Relaxed surfaces of HfVO4 (C2/m)

Miller indices refer to the conventional cell with roughly a = 12.8 Å, b = 3.9 Å, c = 6.7 Å, beta = 107.1°. A slab's termination, or an adsorbate's site, needn't be the most stable one. Unless it was free, the lattice is the bulk crystal's, which may come from another functional.

A (010) slab with H2O added as an adsorbate (2 H, 8 Hf, 33 O and 8 V atoms, net moment 8 μB), relaxed in r2SCAN+U with the first 12 atoms held:
51
Lattice="6.6512 0 0 2.8548 12.1365 0 0 0 20.7901" pbc="T T F"
O 5.598 0.752 6.082
O 4.041 3.983 6.085
O 5.451 8.16 6.084
O 6.544 10.567 6.148
O 3.896 11.39 6.082
O 2.95 1.577 6.15
Hf 1.05 1.283 6.441
V 4.573 2.361 6.411
O 6.626 3.043 6.364
O 2.868 9.101 6.364
V 4.921 9.781 6.409
Hf 8.443 10.86 6.44
O 5.843 5.328 7.95
Hf 5.695 7.353 7.936
Hf 3.802 4.789 7.958
O 3.668 6.821 7.98
V 6.928 3.668 8.077
O 1.778 4.422 8.079
O 7.729 7.747 8.077
V 2.575 8.504 8.113
O 4.772 2.785 8.209
O 4.715 9.359 8.224
O 0.949 1.682 8.341
O 8.588 10.473 8.341
O 6.577 3.27 9.989
O 3.874 4.368 9.975
O 5.663 7.765 9.957
O 2.865 8.87 10.079
V 4.497 2.442 10.162
V 5.025 9.733 10.187
O 6.527 10.482 10.225
O 3.009 1.652 10.25
O 3.952 11.414 10.343
O 5.604 0.769 10.366
Hf 0.978 1.313 10.359
Hf 8.566 10.884 10.359
V 6.772 3.871 11.717
O 1.645 4.804 11.694
O 4.87 3.037 11.873
Hf 3.601 4.781 11.908
Hf 5.758 7.38 11.857
V 2.631 8.436 11.89
O 4.699 9.129 11.926
O 0.898 2.31 12.177
O 5.709 5.352 12.217
O 3.651 6.827 12.238
O 7.646 7.705 12.206
O 8.792 10.077 12.209
H 2.157 2.893 13.173
H 3.668 2.706 13.523
O 2.957 3.366 13.544

A (010) slab with NH3 added as an adsorbate (3 H, 8 Hf, 1 N, 32 O and 8 V atoms, net moment 8 μB), relaxed in r2SCAN+U with the first 12 atoms held:
52
Lattice="6.6512 0 0 2.8548 12.1365 0 0 0 20.7901" pbc="T T F"
O 5.598 0.752 6.082
O 4.041 3.983 6.085
O 5.451 8.16 6.084
O 6.544 10.567 6.148
O 3.896 11.39 6.082
O 2.95 1.577 6.15
Hf 1.05 1.283 6.441
V 4.573 2.361 6.411
O 6.626 3.043 6.364
O 2.868 9.101 6.364
V 4.921 9.781 6.409
Hf 8.443 10.86 6.44
Hf 5.685 7.347 7.932
Hf 3.803 4.765 8.01
O 5.841 5.325 7.961
O 3.668 6.813 8.008
V 6.926 3.675 8.072
O 1.774 4.433 8.075
O 7.725 7.744 8.081
V 2.571 8.497 8.113
O 4.79 2.771 8.214
O 4.715 9.367 8.217
O 0.979 1.684 8.336
O 8.583 10.473 8.341
O 5.655 7.798 9.95
O 6.603 3.268 9.987
O 3.852 4.289 10.005
O 2.885 8.881 10.071
V 4.489 2.455 10.157
V 5.033 9.757 10.156
O 6.532 10.504 10.216
Hf 1.008 1.313 10.331
O 3.048 1.59 10.271
Hf 8.569 10.9 10.35
O 3.959 11.412 10.318
O 5.644 0.771 10.371
O 1.674 4.969 11.729
V 6.725 3.766 11.755
Hf 5.76 7.429 11.849
O 4.933 3.041 11.895
H 1.411 5.911 11.855
V 2.695 8.465 11.88
O 4.693 9.177 11.918
O 0.971 2.355 12.142
Hf 3.732 4.79 12.104
O 5.784 5.405 12.105
O 7.702 7.594 12.115
O 8.751 10.057 12.209
O 3.693 6.877 12.283
N 3.497 4.158 14.018
H 3.835 3.289 14.408
H 2.85 4.574 14.674

A (010) slab with NH3 added as an adsorbate (3 H, 8 Hf, 1 N, 32 O and 8 V atoms, net moment 8 μB), relaxed in r2SCAN+U with the first 12 atoms held:
52
Lattice="6.6512 0 0 2.8548 12.1365 0 0 0 20.7901" pbc="T T F"
O 5.598 0.752 6.082
O 4.041 3.983 6.085
O 5.451 8.16 6.084
O 6.544 10.567 6.148
O 3.896 11.39 6.082
O 2.95 1.577 6.15
Hf 1.05 1.283 6.441
V 4.573 2.361 6.411
O 6.626 3.043 6.364
O 2.868 9.101 6.364
V 4.921 9.781 6.409
Hf 8.443 10.86 6.44
O 5.841 5.326 7.949
Hf 5.698 7.345 7.93
Hf 3.799 4.787 7.959
O 3.669 6.821 7.981
V 6.921 3.654 8.089
O 1.772 4.408 8.083
O 7.733 7.744 8.075
V 2.578 8.501 8.111
O 4.784 2.788 8.214
O 4.715 9.356 8.222
O 0.928 1.679 8.338
O 8.587 10.466 8.341
O 6.596 3.277 10.028
O 3.867 4.374 9.969
O 5.677 7.761 9.951
O 2.88 8.864 10.081
O 2.987 1.658 10.233
V 4.469 2.455 10.172
V 5.027 9.728 10.179
O 6.526 10.481 10.22
O 5.582 0.761 10.348
O 3.947 11.401 10.332
Hf 0.96 1.296 10.356
Hf 8.56 10.886 10.353
V 6.793 3.775 11.796
Hf 5.801 7.374 11.848
O 4.804 3.041 11.901
O 1.717 4.651 11.923
Hf 3.664 4.818 11.923
V 2.67 8.454 11.893
O 4.726 9.129 11.927
O 0.779 2.188 12.198
O 5.778 5.352 12.227
O 7.687 7.694 12.209
O 8.807 10.083 12.214
O 3.696 6.852 12.265
H 2.824 3.157 13.949
N 3.424 3.964 14.107
H 4.29 3.618 14.503
H 2.964 4.559 14.785

A (010) slab (8 Hf, 32 O and 8 V atoms, net moment 8 μB), relaxed in r2SCAN+U with the first 12 atoms held:
48
Lattice="6.6512 0 0 2.8548 12.1365 0 0 0 20.7901" pbc="T T F"
O 5.598 0.752 6.082
O 4.041 3.983 6.085
O 5.451 8.16 6.084
O 6.544 10.567 6.148
O 3.896 11.39 6.082
O 2.95 1.577 6.15
Hf 1.05 1.283 6.441
V 4.573 2.361 6.411
O 6.626 3.043 6.364
O 2.868 9.101 6.364
V 4.921 9.781 6.409
Hf 8.443 10.86 6.44
Hf 3.794 4.798 7.933
Hf 5.698 7.345 7.932
O 5.83 5.322 7.96
O 3.663 6.821 7.961
V 6.917 3.642 8.106
O 1.763 4.403 8.079
O 7.73 7.738 8.075
V 2.575 8.5 8.107
O 4.783 2.794 8.22
O 4.714 9.35 8.219
O 0.911 1.682 8.339
O 8.581 10.461 8.339
O 5.665 7.75 9.95
O 3.832 4.394 9.951
O 6.61 3.282 10.07
O 2.884 8.862 10.069
O 2.977 1.673 10.212
V 4.474 2.432 10.183
V 5.02 9.711 10.183
O 6.517 10.473 10.214
O 5.561 0.753 10.328
O 3.933 11.39 10.33
Hf 0.946 1.277 10.358
Hf 8.547 10.867 10.357
Hf 3.692 4.791 11.849
Hf 5.804 7.351 11.848
O 4.764 3.031 11.927
V 6.819 3.713 11.879
V 2.676 8.43 11.88
O 4.728 9.11 11.925
O 1.791 4.497 12.137
O 7.703 7.645 12.138
O 0.698 2.09 12.205
O 5.795 5.321 12.207
O 3.701 6.82 12.208
O 8.796 10.053 12.205
